Relaxed surfaces of Pt7IrFO15 (P32)

Miller indices refer to the conventional cell with roughly a = 7.0 Å, c = 17.2 Å. A slab's termination, or an adsorbate's site, needn't be the most stable one. Unless it was free, the lattice is the bulk crystal's, which may come from another functional.

A (0001) slab (3 F, 3 Ir, 45 O and 21 Pt atoms), relaxed in r2SCAN with the first 30 atoms held:
72
Lattice="6.9844 0 0 -3.4922 6.0487 0 0 0 30.5942" pbc="T T F"
O 0.432 0.442 12.025
O 2.912 2.296 11.972
O 0.021 3.4 12.002
F 5.311 1.669 12.895
O 2.254 4.626 12.885
O -0.583 5.861 12.864
O -2.282 4.042 13.686
Pt 1.173 0.002 13.85
Pt 2.943 3.024 13.861
Ir -0.517 3.076 13.906
Pt 1.165 5.967 13.893
O 1.193 2.044 14.056
O 6.408 0.321 14.799
O 3.564 1.348 14.821
O 0.396 4.45 14.9
O -1.273 2.613 15.704
O 2.94 3.832 15.714
O -1.732 5.708 15.741
Pt 2.951 1.007 16.647
Pt -0.562 1.004 16.709
O 1.197 2.006 16.749
Pt -2.293 4.022 16.718
Pt 1.193 4.022 16.726
O 1.2 6.042 16.715
O 4.025 2.379 17.676
O -0.558 4.331 17.707
O 3.659 5.454 17.73
F 2.282 0.615 18.599
O -0.613 1.784 18.59
O 1.874 3.623 18.569
O -1.219 2.664 7.153
F 2.96 3.879 7.153
O -1.629 5.647 7.174
O 1.167 2.059 7.895
O 1.146 5.992 7.98
Pt -0.594 1.091 8.135
Pt 2.871 0.926 8.161
Pt -2.226 4.046 8.165
Ir 1.181 4.019 8.22
O 4.045 2.36 9.089
O 3.56 5.441 9.104
O -0.526 4.175 9.184
O 1.915 3.616 9.975
O 2.243 0.656 10.075
O -0.581 1.697 10.058
O 4.653 0.019 10.865
Pt 4.63 2.051 10.926
Pt 1.151 2.041 11.025
Pt -0.583 5.055 11.026
Pt 2.923 5.069 10.981
O -2.336 4.059 11.055
O 1.137 6.001 19.386
Pt 4.639 1.981 19.59
Pt 1.115 2.058 19.572
Ir -0.571 4.966 19.622
Pt 2.891 5.02 19.574
O 4.635 3.993 19.813
O -0.064 3.337 20.442
O 0.553 0.351 20.485
O 2.868 2.163 20.549
O 5.343 1.598 21.444
O 2.166 4.554 21.402
O -0.642 5.728 21.427
Pt 2.922 2.903 22.408
Pt -2.471 6.025 22.406
Pt 1.124 6.003 22.422
Pt -0.58 3.068 22.495
O 1.122 1.988 22.691
O 4.602 4.001 22.658
O 6.337 0.161 23.384
O 3.588 1.348 23.391
O 0.423 4.443 23.444

A (0001) slab (3 F, 3 Ir, 45 O and 21 Pt atoms), relaxed in r2SCAN with the first 30 atoms held:
72
Lattice="6.9844 0 0 -3.4922 6.0487 0 0 0 30.6294" pbc="T T F"
O 4.035 2.413 11.981
O 3.503 5.389 11.96
O -0.56 4.167 12.061
O 2.196 0.63 12.875
O -0.585 1.695 12.902
O 1.865 3.64 12.864
Pt 4.637 2.052 13.808
O 4.648 0.033 13.91
Pt 1.155 2.052 13.879
O -2.341 4.067 13.876
Pt -0.587 5.071 13.886
Pt 2.903 5.059 13.87
O 2.912 2.296 14.837
O 0.432 0.442 14.89
O 0.021 3.4 14.867
O -0.583 5.861 15.73
F 5.311 1.669 15.76
O 2.254 4.626 15.751
O -2.282 4.042 16.551
Pt 1.173 0.002 16.715
Pt 2.943 3.024 16.726
Ir -0.517 3.076 16.771
Pt 1.165 5.967 16.758
O 1.193 2.044 16.922
O 6.408 0.321 17.664
O 3.564 1.348 17.686
O 0.396 4.45 17.765
O -1.273 2.613 18.569
O 2.94 3.832 18.579
O -1.732 5.708 18.607
O 2.104 4.576 7.091
O 5.327 1.506 7.187
O -0.594 5.716 7.191
O 1.091 1.929 7.869
Pt 2.786 2.987 7.952
O 4.572 3.937 7.97
Pt -2.279 5.968 8.146
Pt -0.681 2.869 8.172
Pt 1.127 5.968 8.156
O 6.406 0.144 9.15
O 3.517 1.405 9.075
O 0.477 4.314 9.196
O -1.334 2.597 10.054
O -1.649 5.665 10.074
F 2.921 3.82 10.197
O 1.139 2.048 10.763
Pt 2.9 1.036 10.987
Pt 6.398 0.996 10.995
Pt -2.264 4.071 11.087
Ir 1.108 4.051 11.058
O 1.131 6.045 11.208
Pt 2.944 1.001 19.509
Pt -0.572 1.012 19.588
O 1.195 2.009 19.589
Pt -2.306 4.021 19.568
Pt 1.21 4.017 19.612
O 1.195 6.047 19.774
O 3.985 2.402 20.506
O -0.559 4.367 20.569
O 3.644 5.442 20.561
F 2.257 0.544 21.437
O -0.668 1.796 21.457
O 1.841 3.654 21.48
Pt 4.493 1.945 22.426
Pt 2.943 5.086 22.428
Pt 1.094 2.008 22.486
Ir -0.572 4.817 22.453
O 1.089 5.951 22.62
O 4.654 3.961 22.714
O 0.502 0.365 23.401
O 2.837 2.152 23.431
O 0.14 3.395 23.46

A (10-11) slab (6 F, 6 Ir, 90 O and 42 Pt atoms), relaxed in r2SCAN with the first 54 atoms held:
144
Lattice="6.9844 0 0 3.4922 18.1507 0 0 0 24.9392" pbc="T T F"
O 6.371 1.029 10.947
O 6.402 13.125 10.899
Pt 1.093 2.07 11.026
F 2.884 7.077 10.984
Pt 4.727 8.12 11.025
Ir 8.071 8.129 11.04
Pt 2.903 11.104 11.034
Pt 6.397 11.124 11.029
Pt 4.665 14.118 11.048
Pt 6.443 17.09 11.033
Pt 4.64 2.017 11.08
O 2.878 3.022 11.117
Pt 2.888 4.978 11.064
Pt 6.379 5.057 11.076
Pt 8.149 14.13 11.141
O 2.916 15.118 11.064
Pt 9.914 17.147 11.055
O 6.425 9.101 11.273
O 1.14 4.708 12.031
O 1.865 9.683 12.038
O 4.644 10.779 11.972
O 5.253 15.786 12.002
O 8.185 16.816 12.011
F 2.282 0.649 12.053
O 5.341 3.631 12.076
O 5.692 6.665 12.059
O 9.238 12.733 12.07
O 4.642 1.174 12.938
O 0.566 2.352 12.947
O 3.54 5.41 12.93
O 8.117 7.251 12.863
O 4.035 8.442 12.9
O 7.005 11.492 12.931
O 4.702 13.293 12.887
O 7.381 14.574 12.907
O 3.659 17.577 12.903
O 2.9 3.024 13.761
Pt 4.637 10.044 13.849
O 2.94 15.136 13.761
Pt 6.4 1.006 13.909
Pt 1.151 4.035 13.918
Pt 4.63 4.04 13.93
Pt 2.894 7.079 13.878
Pt 6.396 7.061 13.895
O 6.399 9.071 13.884
Pt 8.14 10.111 13.873
Pt 2.943 13.119 13.905
Ir 6.467 13.179 13.871
Pt 4.691 16.145 13.916
Pt 8.177 16.153 13.919
Ir 2.923 1.034 13.997
O 2.912 11.095 13.962
O 6.426 17.18 13.955
O 6.386 5.053 14.1
O 7.425 10.42 7.149
O 3.611 1.444 7.235
O 3.955 4.416 7.221
O 7.082 7.484 7.225
O 4.668 9.212 7.201
O 8.273 15.26 7.213
O 3.902 16.568 7.191
O 1.143 3.174 7.277
O 3.578 13.615 7.251
O 2.906 11.074 7.869
O 6.404 13.082 7.928
O 6.434 17.148 7.907
O 6.419 1.066 8.047
O 6.384 5.04 7.979
O 2.892 7.064 8.015
Pt 8.077 11.938 8.121
Pt 6.539 15.114 8.148
Ir 2.996 15.223 8.118
Pt 4.623 0.102 8.216
Pt 2.911 3.036 8.206
Ir 6.489 3.071 8.248
Pt 4.598 5.97 8.207
Pt 8.077 6.146 8.23
Pt 2.994 9.084 8.188
Pt 6.383 9.076 8.178
Pt 4.602 12.207 8.183
Pt 4.649 18.101 8.198
O 4.717 14.975 9.145
O 1.862 1.594 9.206
O 4.708 2.849 9.209
O 2.252 4.698 9.179
O 5.394 7.636 9.206
O 8.14 8.897 9.214
O 5.679 10.747 9.168
F 8.811 13.724 9.173
O 9.234 16.768 9.167
O 7.114 3.463 10.023
O 4.046 0.339 10.124
O 3.507 9.425 10.101
O 8.153 11.463 10.099
O 3.907 12.532 10.064
O 7.071 15.492 10.13
O 4.695 17.481 10.143
O 4.63 5.38 10.16
O 7.604 6.408 10.224
F 5.356 11.726 14.739
O 5.802 2.677 14.829
O 1.8 5.709 14.817
O 2.247 8.716 14.808
O 8.143 13.019 14.841
O 1.175 0.931 14.922
O 4.631 6.903 14.882
O 5.649 14.656 14.873
O 8.859 17.758 14.87
O 3.634 1.41 15.774
O 1.107 3.405 15.846
O 4.005 4.516 15.803
O 7.052 7.426 15.779
O 4.578 9.429 15.773
O 7.466 10.546 15.758
O 8.132 15.439 15.806
O 4.038 16.535 15.783
O 3.611 13.431 15.851
Pt 1.203 0.087 16.747
Ir 4.547 6.258 16.707
Pt 2.754 9.17 16.734
Pt 4.629 0.002 16.804
Pt 6.284 2.913 16.769
Pt 2.9 3.071 16.792
Pt 1.274 6.056 16.755
Pt 6.356 9.124 16.754
Pt 8.159 12.204 16.761
Pt 2.951 15.06 16.752
Pt 6.318 15.122 16.761
F 6.339 5.077 16.901
O 2.89 7.144 17.029
Pt 4.638 12.041 17.017
O 6.354 13.101 16.986
O 6.374 17.175 16.979
O 6.362 0.983 17.071
O 2.855 11.126 17.059
O 1.826 1.683 17.728
O 5.34 7.668 17.691
O 8.08 8.878 17.715
O 8.805 13.77 17.731
O 4.648 14.929 17.75
O 4.61 2.744 17.759
O 2.304 4.716 17.753
F 9.176 16.694 17.828
O 5.673 10.647 17.853

A (10-10) slab (6 F, 6 Ir, 90 O and 42 Pt atoms), relaxed in r2SCAN with the first 52 atoms held:
144
Lattice="6.9844 0 0 0 17.1132 0 0 0 26.2047" pbc="T T F"
O 1.865 13.26 10.943
O 1.874 4.716 10.96
O 0.163 6.751 11.102
O 0.021 15.263 11.182
Ir 6.467 0.053 11.506
Pt 2.943 0.008 11.558
Pt 2.888 8.499 11.593
Pt 6.379 8.577 11.578
O 5.712 1.851 11.969
O 5.692 10.42 11.969
O 4.025 3.823 12.204
O 4.035 12.377 12.17
O 2.878 6.672 12.295
O 2.912 15.232 12.287
O 1.193 0.204 12.539
Pt 1.093 5.744 12.526
O 1.133 11.242 12.531
Pt 4.637 14.203 12.53
Pt 1.155 14.274 12.531
O 1.197 2.896 12.576
Pt 4.64 5.713 12.595
O 1.14 8.567 12.595
O 6.371 4.737 12.799
O 6.399 13.297 12.887
F 5.311 16.155 12.914
O 5.341 7.566 12.996
O 3.564 0.968 13.234
O 3.54 9.528 13.209
Pt 2.894 11.417 13.546
Pt 2.951 2.795 13.576
Pt 6.422 2.856 13.578
Pt 6.396 11.406 13.568
F 2.282 4.746 13.967
O 2.196 13.27 13.952
O 0.432 15.286 14.141
O 0.566 6.65 14.244
O 6.408 0.946 14.262
O 6.386 9.581 14.43
O 4.648 14.305 14.549
O 4.693 2.862 14.589
O 4.642 5.537 14.627
Pt 1.151 8.561 14.598
Pt 4.63 8.57 14.608
O 4.618 11.612 14.571
Pt 1.173 17.111 14.581
Pt 4.657 0.04 14.664
O 2.9 7.555 14.787
O 2.91 16.125 14.771
O 1.761 1.889 14.924
O 1.851 10.441 14.944
O 0.167 3.877 15.177
O 0.01 12.355 15.242
O 0.069 0.777 7.169
O 0.039 9.481 7.294
O 4.789 1.658 7.369
O 4.73 10.272 7.386
O 2.763 0.431 7.574
O 2.71 9.001 7.592
Pt 6.5 2.474 7.807
F 5.931 4.529 7.941
Pt 6.399 11.194 7.867
Pt 4.542 16.75 7.932
Pt 3.077 2.342 7.996
O 3.866 6.443 8.021
Pt 4.499 8.235 8.026
Pt 3.019 10.945 8.001
O 5.916 13.053 7.962
O 3.831 14.99 7.978
Pt 1.115 16.894 8.41
Pt 1.082 8.469 8.529
O 1.224 14.225 8.498
O 1.293 2.97 8.561
O 1.152 5.564 8.609
O 1.227 11.575 8.619
O 6.286 16 8.609
O 6.258 7.463 8.695
O 3.744 12.452 9.017
O 3.724 3.877 9.067
Pt 2.901 5.69 9.525
Ir 6.467 5.703 9.545
Pt 2.921 14.248 9.509
Pt 6.456 14.202 9.475
O 2.317 7.569 9.887
O 2.27 16.099 9.916
O 0.364 1.025 10.137
O 0.445 9.587 10.231
O 6.47 3.873 10.321
Pt 4.832 11.447 10.429
Pt 4.733 2.887 10.52
O 4.707 5.837 10.522
O 6.489 12.48 10.492
O 4.68 14.363 10.497
Pt 1.203 2.856 10.576
O 4.637 8.593 10.607
Ir 1.135 11.456 10.568
O 4.752 17.033 10.618
O 2.956 1.85 10.714
F 2.919 10.419 10.766
Pt 6.424 5.684 15.549
Pt 2.857 14.305 15.539
Pt 6.41 14.25 15.53
Ir 2.936 5.785 15.671
O 5.798 7.568 15.886
O 5.646 16.062 16.041
O 3.879 1.069 16.187
O 3.995 9.592 16.273
O 2.903 12.387 16.336
O 2.964 3.886 16.37
O 1.12 14.284 16.474
Pt 4.726 2.886 16.629
O 1.186 5.982 16.558
O 1.052 8.545 16.607
Ir 4.594 11.472 16.591
O 1.213 16.932 16.608
Pt 1.239 2.874 16.678
Pt 1.227 11.426 16.667
O 5.357 13.285 16.897
O 6.449 1.913 17.047
O 5.647 4.591 16.964
F 6.36 10.456 17.067
O 3.641 6.742 17.186
O 3.415 15.281 17.233
Ir 2.977 0.105 17.63
Pt 2.814 8.592 17.641
Pt 6.407 17.068 17.57
Pt 6.193 8.316 17.673
O 2.14 1.719 18.053
O 2.127 10.361 18.08
O 0.733 3.927 18.292
O 0.628 12.432 18.338
Pt 4.058 13.715 18.349
Pt 4.47 5.234 18.394
O 4.627 0.111 18.502
O 6.174 6.519 18.476
O 4.438 11.797 18.475
O 4.514 3.312 18.594
Pt 1.235 5.774 18.575
O 4.542 8.603 18.64
O 6.57 15.361 18.591
Pt 1.038 14.191 18.783
O 1.607 7.682 18.915
F 1.934 16.379 19.126
O 2.872 5.339 19.403
O 2.658 13.863 19.625

A (01-11) slab (6 F, 6 Ir, 90 O and 42 Pt atoms), relaxed in r2SCAN with the first 61 atoms held:
144
Lattice="6.9844 0 0 -3.4922 18.1507 0 0 0 27.2533" pbc="T T F"
O 3.54 12.557 11.249
O 2.878 9.56 11.339
O 2.94 4.51 11.487
O 2.254 1.578 11.681
O -1.644 10.636 11.703
O -2.367 14.976 11.839
Pt 1.093 8.762 11.867
Pt 4.64 8.755 11.942
Pt -0.589 17.811 11.899
Pt 2.905 17.823 11.882
O 4.702 2.527 11.964
O 4.025 6.844 12.203
O 0.01 15.9 12.224
O -0.598 13.014 12.383
O -0.613 7.903 12.459
O 5.712 4.906 12.639
O 1.851 13.996 12.581
Ir -0.517 3.056 12.802
O 1.152 18.147 12.832
Pt 2.943 3.032 12.866
O 1.197 6.093 12.863
Pt 1.151 12.108 12.881
Pt 4.63 12.12 12.888
O 0.021 1.154 13.131
O 0.566 10.189 13.184
O 2.933 16.402 13.343
O 2.9 11.223 13.395
F 2.282 8.302 13.558
O -1.627 17.336 13.572
O 1.193 3.542 13.725
Pt 2.951 6.331 13.839
Pt -0.562 6.389 13.821
Ir -2.406 15.5 13.773
Pt 1.234 15.484 13.766
O 4.642 9.267 13.917
O 3.564 4.495 14.126
O 4.029 13.604 14.121
O 2.912 1.493 14.182
F -0.608 14.646 14.39
F 5.311 2.572 14.466
O -1.176 11.642 14.466
Pt 1.155 0.671 14.731
Pt 4.637 0.604 14.754
O 4.693 6.732 14.772
Pt -0.585 9.746 14.778
Ir 2.923 9.823 14.829
O 1.139 12.82 14.777
O 0.167 7.885 14.988
O 0.543 16.912 15.023
O -0.576 4.816 15.102
O 1.761 5.926 15.412
O 2.907 18.02 15.393
O 2.2 15.001 15.486
Pt 1.173 4.028 15.719
O 1.173 10.287 15.689
Pt 2.887 13.133 15.732
O -2.36 15.962 15.742
Pt 4.657 4.096 15.783
Pt -0.604 13.064 15.772
O 0.432 2.161 15.912
O 3.656 11.253 15.891
O 4.682 4.052 7.415
F -1.057 6.322 7.84
O 1.096 7.659 8.229
Pt -0.579 4.322 8.275
O 0.005 2.503 8.367
Pt 3.082 4.342 8.376
O 2.588 17.021 8.47
F 1.386 0.429 8.651
O 2.503 9.721 8.697
O 1.237 4.844 9.049
O 2.81 2.575 9.149
Pt 2.835 7.92 9.12
O 4.675 10.943 9.093
Pt -2.691 16.607 9.111
O 3.651 6.025 9.245
Ir -0.495 7.77 9.162
O 3.869 14.775 9.288
O -0.847 15.803 9.391
Pt 0.973 16.388 9.46
O -1.067 13.023 9.649
O 5.341 3.837 9.899
O 1.184 14.303 9.856
Pt 4.561 1.923 9.96
Pt 1.049 1.983 9.953
O 4.694 8.266 9.962
Pt 3.034 11.056 10.009
O 3.775 0.086 10.079
Pt -0.645 11.252 10.082
O 0.155 9.27 10.192
O 6.308 1.062 10.435
O -0.58 6.231 10.366
O 1.877 7.242 10.769
O 1.169 11.586 10.904
Pt -0.598 14.41 10.916
Pt 2.913 14.423 10.943
O 2.266 16.313 10.864
O -2.321 17.514 10.934
Pt 1.187 5.386 10.974
Pt 4.67 5.418 10.974
O 0.568 3.451 11.237
O 2.996 8.311 16.125
O 2.906 3.186 16.191
O 2.24 0.206 16.343
O -1.57 9.387 16.54
O 4.572 1.385 16.615
O -2.343 13.544 16.638
Pt -0.565 16.457 16.647
Pt 4.773 7.547 16.72
Pt 2.924 16.435 16.671
O 3.889 5.629 16.804
Pt 1.266 7.472 16.753
O 0.105 14.577 16.907
O -0.526 11.697 17.195
O 1.895 12.686 17.422
O 5.566 3.45 17.54
O -0.504 6.914 17.539
Pt 6.321 1.589 17.6
Pt 2.75 1.742 17.584
O 1.13 4.52 17.629
Pt 1.34 10.757 17.601
O 1.119 17.023 17.577
Pt 4.644 10.972 17.693
O 0.746 8.961 17.939
O 3.421 17.815 17.977
O 3.096 14.998 18.082
Pt -0.664 5.126 18.283
Ir 3.026 5.081 18.447
O 2.138 6.746 18.416
O 2.967 10.225 18.369
O -1.38 16.08 18.425
Pt -2.038 14.139 18.598
Pt 1.321 14.294 18.628
O 1.069 1.784 18.665
O 3.091 3.287 18.833
O 4.377 12.31 18.985
Pt -1.867 17.961 18.956
O 5.411 1.1 19.246
O 4.658 5.478 19.235
O -0.391 13.645 19.353
Ir 1.28 17.535 19.59
O 1.344 15.734 19.878
O -0.386 17.995 20.172
F 1.753 17.88 21.417
